Relaxed structures from a DFT study of B on C's site at the 30° Shockley partial in C (Fd-3m)

They can include metastable forms and reference structures, such as a clean host or a free molecule. Learned potentials proposed many of the starting structures, and made any amorphous part.

The defect in the dipole's cell (BC575, charge -1), relaxed in r2SCAN:
576
Lattice="13.4648 -12.3769 0.6472 12.7765 12.3769 -0.4994 0 0 10.0687" pbc="T T T"
C 7.857 5.917 -0.176
C 10.813 3.852 -0.057
C 16.621 4.382 -0.077
C 12.256 5.909 -0.053
C 16.61 5.913 -0.087
C 9.328 6.431 -0.109
C 18.055 6.432 -0.129
C 9.34 7.984 -0.09
C 9.403 1.782 -0.024
C 13.776 1.8 0.01
C 10.849 2.31 -0.018
C 15.212 2.32 -0.013
C 15.181 3.86 -0.045
C 12.267 4.368 -0.045
C 13.711 6.422 -0.049
C 13.719 7.961 -0.034
C 10.817 8.488 -0.041
C 15.169 8.471 -0.043
C 10.858 10.031 0.01
C 15.193 10.01 -0.007
C 12.33 10.545 0.034
C 8.116 -0.293 0.133
C 12.399 -0.262 0.084
C 9.508 0.237 0.076
C 8.142 -1.854 0.205
C 18.386 -4.371 0.308
C 6.736 -3.942 0.311
C 6.735 -2.455 0.303
B 19.86 -2.244 0.349
C 5.28 -4.429 0.374
C 19.856 -3.864 0.378
C 3.851 -1.86 0.468
C 21.415 -1.757 0.622
C 3.884 -0.282 0.56
C 2.503 0.25 0.624
C 2.627 1.815 0.743
C 25.878 -0.263 0.764
C 24.459 0.266 0.801
C 4.128 2.316 0.805
C 21.52 -0.216 0.879
C 4.16 3.862 0.864
C 21.667 2.389 0.994
C 21.682 3.911 1.008
C 5.643 4.358 0.978
C 7.124 6.442 1.049
C 20.23 1.902 1.117
C 8.607 3.842 1.139
C 18.788 4.411 1.109
C 18.783 5.931 1.106
C 6.025 -0.437 1.201
C 7.183 1.745 1.155
C 15.95 1.811 1.247
C 8.639 2.294 1.187
C 17.377 2.341 1.201
C 13.003 3.854 1.224
C 17.352 3.878 1.169
C 10.07 4.365 1.179
C 14.45 4.37 1.214
C 10.062 5.914 1.168
C 14.438 5.908 1.205
C 11.526 6.425 1.2
C 15.885 6.422 1.185
C 11.538 7.97 1.219
C 15.889 7.954 1.194
C 13.001 8.48 1.236
C 14.579 -0.256 1.331
C 18.888 -0.208 1.322
C 11.659 0.251 1.333
C 16.01 0.267 1.304
C 11.594 1.795 1.266
C 13.037 2.313 1.257
C 13.036 10.023 1.279
C 14.492 10.537 1.28
C 11.748 -10.542 1.385
C 13.205 -10.028 1.387
C 13.239 -8.485 1.43
C 14.702 -7.974 1.447
C 13.236 -3.859 1.44
C 13.201 -2.317 1.407
C 10.288 -1.816 1.417
C 14.644 -1.8 1.398
C 10.228 -0.272 1.36
C 7.346 0.202 1.351
C 10.35 -7.959 1.471
C 10.354 -6.427 1.48
C 14.713 -6.43 1.465
C 11.801 -5.913 1.46
C 16.177 -5.919 1.496
C 11.789 -4.375 1.451
C 16.171 -4.37 1.485
C 8.887 -3.882 1.495
C 17.634 -3.847 1.524
C 8.861 -2.345 1.464
C 17.598 -2.294 1.486
C 6.009 -1.909 1.55
C 19.036 -1.739 1.537
C 20.215 0.428 1.466
C 19.118 -6.454 1.62
C 7.456 -5.936 1.559
C 7.451 -4.417 1.555
C 20.593 -4.374 1.681
C 4.557 -3.917 1.657
C 4.572 -2.393 1.672
C 22.079 -3.867 1.8
C 4.737 0.213 1.794
C 22.125 -2.316 1.861
C 23.619 -1.822 1.93
C 1.782 -0.271 1.865
C 0.364 0.258 1.901
C 23.741 -0.254 2.044
C 22.361 0.283 2.105
C 4.864 1.765 2.059
C 22.391 1.857 2.199
C 6.385 2.247 2.304
C 6.385 3.823 2.287
C 20.959 4.425 2.291
C 7.857 5.915 2.342
C 19.504 2.451 2.363
C 19.503 3.937 2.354
C 7.859 4.353 2.358
C 16.623 4.382 2.44
C 16.612 5.914 2.43
C 9.328 6.431 2.409
C 18.057 6.431 2.388
C 9.339 7.985 2.427
C 18.12 0.296 2.532
C 9.394 1.781 2.496
C 13.779 1.8 2.527
C 18.094 1.852 2.462
C 10.846 2.308 2.501
C 15.215 2.32 2.504
C 10.811 3.851 2.461
C 15.183 3.86 2.472
C 12.267 4.367 2.473
C 12.256 5.909 2.464
C 13.711 6.422 2.468
C 13.721 7.963 2.483
C 10.816 8.488 2.479
C 15.175 8.473 2.473
C 10.858 10.033 2.531
C 15.206 10.015 2.508
C 13.912 -10.551 2.632
C 12.406 -0.261 2.6
C 16.729 -0.241 2.589
C 9.469 0.239 2.606
C 13.839 0.257 2.58
C 12.327 10.545 2.557
C 11.048 -10.013 2.673
C 15.385 -10.036 2.656
C 11.071 -8.475 2.709
C 15.423 -8.492 2.706
C 12.521 -7.966 2.699
C 12.529 -6.426 2.714
C 13.983 -5.914 2.718
C 9.618 -4.387 2.742
C 13.972 -4.372 2.709
C 11.057 -3.865 2.709
C 15.425 -3.857 2.721
C 11.026 -2.325 2.677
C 15.386 -2.314 2.685
C 8.119 -1.835 2.727
C 12.461 -1.805 2.654
C 16.828 -1.789 2.689
C 8.025 -0.301 2.661
C 16.899 -7.988 2.755
C 8.184 -6.437 2.794
C 16.912 -6.436 2.774
C 9.628 -5.918 2.752
C 18.383 -5.924 2.84
C 18.382 -4.36 2.822
C 6.717 -3.899 2.833
C 6.702 -2.354 2.824
C 5.277 -4.42 2.892
C 19.858 -3.83 2.889
C 19.852 -2.257 2.871
C 3.885 -1.859 2.983
C 21.399 -1.778 3.109
C 3.989 -0.302 3.065
C 2.55 0.246 3.124
C 20.271 0.429 3.173
C 25.868 -0.263 3.294
C 21.584 -0.222 3.321
C 24.449 0.268 3.33
C 2.639 1.81 3.254
C 4.134 2.309 3.317
C 4.164 3.861 3.378
C 20.256 1.901 3.539
C 21.678 2.397 3.492
C 21.686 3.915 3.521
C 5.645 4.358 3.493
C 18.788 4.413 3.637
C 18.782 5.932 3.63
C 7.121 6.447 3.562
C 7.161 1.737 3.682
C 8.632 2.288 3.707
C 17.374 2.344 3.724
C 8.604 3.839 3.657
C 13.003 3.854 3.74
C 17.35 3.88 3.693
C 10.069 4.363 3.696
C 14.449 4.37 3.731
C 10.061 5.912 3.685
C 14.437 5.908 3.721
C 11.526 6.424 3.717
C 15.884 6.421 3.702
C 11.538 7.968 3.735
C 15.887 7.952 3.713
C 18.967 -0.204 3.763
C 11.662 0.251 3.842
C 16.003 0.266 3.831
C 11.595 1.795 3.781
C 15.947 1.812 3.77
C 13.037 2.313 3.774
C 13.002 8.479 3.752
C 13.038 10.022 3.794
C 14.496 10.537 3.794
C 11.746 -10.541 3.907
C 13.204 -10.027 3.907
C 13.238 -8.484 3.948
C 13.199 -2.318 3.926
C 10.29 -1.816 3.929
C 14.639 -1.8 3.918
C 10.235 -0.271 3.867
C 14.575 -0.256 3.857
C 7.27 0.201 3.936
C 10.352 -7.957 3.987
C 14.701 -7.973 3.964
C 10.355 -6.426 3.997
C 14.713 -6.429 3.982
C 11.801 -5.912 3.978
C 16.178 -5.917 4.013
C 11.789 -4.375 3.968
C 16.17 -4.368 4.002
C 8.887 -3.883 4.007
C 13.234 -3.859 3.958
C 17.636 -3.845 4.04
C 8.863 -2.345 3.975
C 17.605 -2.293 3.992
C 19.081 -1.744 4.02
C 19.118 -6.451 4.135
C 7.457 -5.936 4.069
C 7.451 -4.417 4.063
C 20.593 -4.361 4.202
C 4.553 -3.92 4.179
C 4.562 -2.4 4.208
C 5.983 -1.906 4.16
C 22.075 -3.865 4.32
C 22.105 -2.312 4.381
C 23.602 -1.815 4.446
C 1.794 -0.272 4.371
C 4.658 0.219 4.378
C 0.374 0.258 4.408
C 5.97 -0.434 4.525
C 23.691 -0.25 4.576
C 22.251 0.297 4.635
C 4.843 1.775 4.588
C 22.354 1.854 4.717
C 6.378 2.259 4.824
C 6.381 3.827 4.804
C 20.962 4.416 4.808
C 19.537 2.35 4.875
C 19.522 3.895 4.866
C 7.858 4.355 4.874
C 7.856 5.919 4.858
C 16.61 5.914 4.948
C 9.328 6.432 4.925
C 18.055 6.432 4.905
C 9.339 7.985 4.944
C 18.215 0.297 5.037
C 9.403 1.782 5.01
C 13.776 1.8 5.045
C 18.119 1.832 4.971
C 10.849 2.31 5.017
C 15.211 2.321 5.021
C 10.813 3.852 4.977
C 15.181 3.861 4.989
C 12.267 4.368 4.99
C 16.62 4.384 4.957
C 12.256 5.909 4.981
C 13.711 6.421 4.985
C 13.719 7.961 5
C 10.816 8.488 4.993
C 15.17 8.471 4.991
C 10.855 10.032 5.044
C 15.193 10.01 5.028
C 13.916 -10.551 5.146
C 12.398 -0.262 5.118
C 16.769 -0.244 5.091
C 9.508 0.237 5.11
C 13.831 0.256 5.098
C 12.329 10.546 5.068
C 11.035 -10.019 5.192
C 15.388 -10.037 5.171
C 11.065 -8.478 5.227
C 15.425 -8.493 5.221
C 12.519 -7.968 5.217
C 12.528 -6.427 5.232
C 13.983 -5.914 5.235
C 13.972 -4.372 5.226
C 11.055 -3.864 5.227
C 15.427 -3.856 5.238
C 11.022 -2.325 5.195
C 15.391 -2.312 5.197
C 8.142 -1.854 5.24
C 12.457 -1.805 5.171
C 16.844 -1.787 5.202
C 8.116 -0.293 5.167
C 16.9 -7.99 5.271
C 8.182 -6.436 5.311
C 16.912 -6.436 5.29
C 9.627 -5.918 5.269
C 9.615 -4.386 5.259
C 18.381 -4.359 5.341
C 6.736 -3.942 5.346
C 6.735 -2.455 5.337
C 18.383 -5.924 5.357
C 5.28 -4.429 5.408
C 19.855 -3.828 5.411
C 19.851 -2.25 5.391
C 3.851 -1.86 5.503
C 21.376 -1.77 5.64
C 3.884 -0.282 5.595
C 2.503 0.25 5.659
C 25.877 -0.263 5.799
C 24.458 0.266 5.835
C 2.628 1.815 5.777
C 4.129 2.317 5.839
C 21.503 -0.218 5.906
C 4.161 3.864 5.898
C 21.667 2.388 6.028
C 21.682 3.912 6.043
C 5.644 4.359 6.012
C 20.23 1.904 6.149
C 18.788 4.412 6.144
C 18.782 5.931 6.14
C 7.121 6.446 6.079
C 6.026 -0.437 6.236
C 7.183 1.744 6.189
C 8.639 2.294 6.221
C 17.376 2.343 6.234
C 8.607 3.841 6.173
C 17.351 3.879 6.203
C 10.07 4.365 6.213
C 14.449 4.371 6.248
C 10.062 5.914 6.203
C 14.438 5.908 6.239
C 11.526 6.425 6.234
C 15.885 6.422 6.219
C 15.889 7.954 6.229
C 18.891 -0.206 6.345
C 16.009 0.267 6.338
C 11.594 1.795 6.3
C 15.949 1.811 6.281
C 13.037 2.313 6.292
C 13.003 3.854 6.258
C 11.538 7.969 6.253
C 13.001 8.48 6.269
C 13.036 10.023 6.312
C 14.493 10.537 6.314
C 11.748 -10.542 6.42
C 13.205 -10.028 6.421
C 13.2 -2.318 6.44
C 14.642 -1.8 6.431
C 10.228 -0.272 6.394
C 14.578 -0.256 6.365
C 7.346 0.202 6.385
C 11.659 0.251 6.367
C 13.239 -8.485 6.464
C 10.35 -7.959 6.505
C 14.702 -7.974 6.481
C 10.354 -6.427 6.515
C 14.713 -6.43 6.499
C 11.801 -5.913 6.494
C 16.177 -5.918 6.53
C 11.789 -4.375 6.485
C 16.169 -4.37 6.52
C 8.887 -3.882 6.53
C 13.235 -3.859 6.475
C 8.861 -2.345 6.498
C 17.599 -2.299 6.51
C 10.288 -1.816 6.452
C 19.058 -1.752 6.538
C 20.213 0.432 6.498
C 7.456 -5.936 6.594
C 7.451 -4.416 6.59
C 17.632 -3.848 6.559
C 6.009 -1.909 6.584
C 19.118 -6.451 6.654
C 20.594 -4.362 6.722
C 4.557 -3.917 6.691
C 4.572 -2.393 6.706
C 22.078 -3.868 6.836
C 4.737 0.213 6.829
C 22.109 -2.32 6.897
C 1.782 -0.271 6.899
C 0.363 0.258 6.935
C 23.613 -1.82 6.957
C 23.737 -0.255 7.076
C 22.354 0.276 7.141
C 4.864 1.765 7.093
C 22.388 1.854 7.232
C 6.385 2.247 7.337
C 6.385 3.822 7.32
C 20.959 4.424 7.326
C 19.503 2.45 7.396
C 19.503 3.937 7.388
C 7.859 4.352 7.389
C 7.857 5.914 7.374
C 9.328 6.431 7.442
C 18.057 6.431 7.423
C 9.394 1.781 7.53
C 18.094 1.851 7.49
C 10.846 2.308 7.535
C 15.215 2.32 7.538
C 10.811 3.851 7.495
C 15.183 3.86 7.506
C 12.267 4.367 7.507
C 16.623 4.382 7.474
C 12.256 5.91 7.498
C 16.612 5.914 7.465
C 13.711 6.422 7.502
C 9.339 7.986 7.464
C 13.721 7.963 7.517
C 10.816 8.488 7.512
C 15.175 8.473 7.507
C 15.206 10.015 7.542
C 12.406 -0.261 7.634
C 16.727 -0.241 7.62
C 9.469 0.239 7.641
C 13.839 0.257 7.614
C 18.119 0.294 7.561
C 13.779 1.8 7.561
C 10.857 10.033 7.562
C 12.327 10.545 7.587
C 13.912 -10.551 7.666
C 11.047 -10.015 7.707
C 15.385 -10.036 7.69
C 11.07 -8.476 7.743
C 15.423 -8.492 7.74
C 12.52 -7.966 7.734
C 12.528 -6.426 7.748
C 13.972 -4.372 7.743
C 11.057 -3.865 7.744
C 11.026 -2.325 7.711
C 15.387 -2.314 7.713
C 12.461 -1.805 7.688
C 16.829 -1.789 7.72
C 8.025 -0.301 7.695
C 16.899 -7.988 7.789
C 8.184 -6.437 7.828
C 16.912 -6.436 7.808
C 9.628 -5.918 7.786
C 13.983 -5.914 7.752
C 9.618 -4.387 7.776
C 15.425 -3.857 7.755
C 8.119 -1.835 7.762
C 18.383 -5.924 7.875
C 5.277 -4.42 7.926
C 18.382 -4.36 7.859
C 6.717 -3.899 7.867
C 19.856 -3.831 7.93
C 6.702 -2.354 7.858
C 19.849 -2.257 7.9
C 3.885 -1.859 8.017
C 21.395 -1.78 8.149
C 3.989 -0.302 8.099
C 2.55 0.245 8.158
C 20.265 0.428 8.208
C 25.867 -0.263 8.326
C 2.639 1.81 8.288
C 21.578 -0.226 8.359
C 24.447 0.267 8.364
C 4.133 2.309 8.351
C 4.163 3.86 8.412
C 21.676 2.395 8.526
C 5.644 4.357 8.527
C 20.255 1.9 8.573
C 21.686 3.915 8.554
C 7.125 6.44 8.591
C 7.161 1.737 8.716
C 8.632 2.289 8.741
C 8.604 3.839 8.691
C 17.351 3.878 8.727
C 10.069 4.363 8.73
C 18.788 4.412 8.671
C 10.061 5.912 8.72
C 18.782 5.931 8.665
C 15.884 6.421 8.736
C 15.887 7.952 8.747
C 18.954 -0.204 8.782
C 11.596 1.795 8.816
C 15.948 1.811 8.804
C 13.038 2.313 8.808
C 17.375 2.341 8.758
C 13.004 3.854 8.775
C 14.45 4.37 8.765
C 14.437 5.907 8.756
C 11.526 6.424 8.751
C 11.538 7.969 8.769
C 13.002 8.479 8.786
C 13.038 10.022 8.827
C 14.495 10.537 8.827
C 11.745 -10.542 8.941
C 13.203 -10.027 8.941
C 10.235 -0.271 8.902
C 14.576 -0.256 8.891
C 11.662 0.251 8.876
C 16.003 0.266 8.865
C 13.238 -8.484 8.982
C 10.352 -7.957 9.021
C 14.701 -7.973 8.999
C 10.355 -6.426 9.032
C 14.713 -6.429 9.017
C 11.802 -5.912 9.012
C 16.178 -5.917 9.048
C 11.789 -4.375 9.003
C 16.172 -4.367 9.037
C 8.887 -3.883 9.041
C 13.235 -3.859 8.993
C 8.863 -2.345 9.01
C 13.201 -2.318 8.959
C 17.604 -2.286 9.016
C 10.29 -1.816 8.963
C 14.642 -1.8 8.951
C 19.059 -1.725 9.028
C 7.27 0.201 8.97
C 7.456 -5.936 9.103
C 7.451 -4.417 9.097
C 17.638 -3.843 9.076
C 19.118 -6.454 9.17
C 20.593 -4.376 9.243
C 4.553 -3.92 9.214
C 4.562 -2.4 9.242
C 5.983 -1.906 9.195
C 22.075 -3.865 9.358
C 22.116 -2.308 9.424
C 1.794 -0.272 9.405
C 4.657 0.219 9.412
C 0.374 0.258 9.441
C 23.608 -1.817 9.475
C 5.969 -0.434 9.559
C 23.692 -0.251 9.609
C 4.842 1.774 9.622
C 22.251 0.298 9.672
C 22.355 1.854 9.751
C 6.381 3.827 9.839
C 20.961 4.415 9.842
C 6.378 2.259 9.858
C 19.537 2.348 9.911
C 19.522 3.893 9.901
C 7.858 4.355 9.909
C 18.119 1.829 10.006
C 16.77 -0.244 10.126
C 13.832 0.256 10.133
C 18.214 0.295 10.071
C 13.916 -10.551 10.18
C 11.034 -10.019 10.226
C 15.387 -10.038 10.205
C 11.023 -2.325 10.229
C 15.395 -2.311 10.232
C 12.459 -1.805 10.206
C 16.847 -1.786 10.236
C 11.065 -8.478 10.261
C 15.424 -8.495 10.255
C 12.519 -7.968 10.251
C 16.898 -7.992 10.305
C 8.182 -6.437 10.345
C 12.528 -6.427 10.266
C 16.91 -6.441 10.324
C 9.627 -5.918 10.303
C 13.983 -5.914 10.27
C 9.615 -4.386 10.293
C 13.973 -4.371 10.261
C 11.056 -3.864 10.261
C 15.429 -3.855 10.272
C 18.377 -5.929 10.391
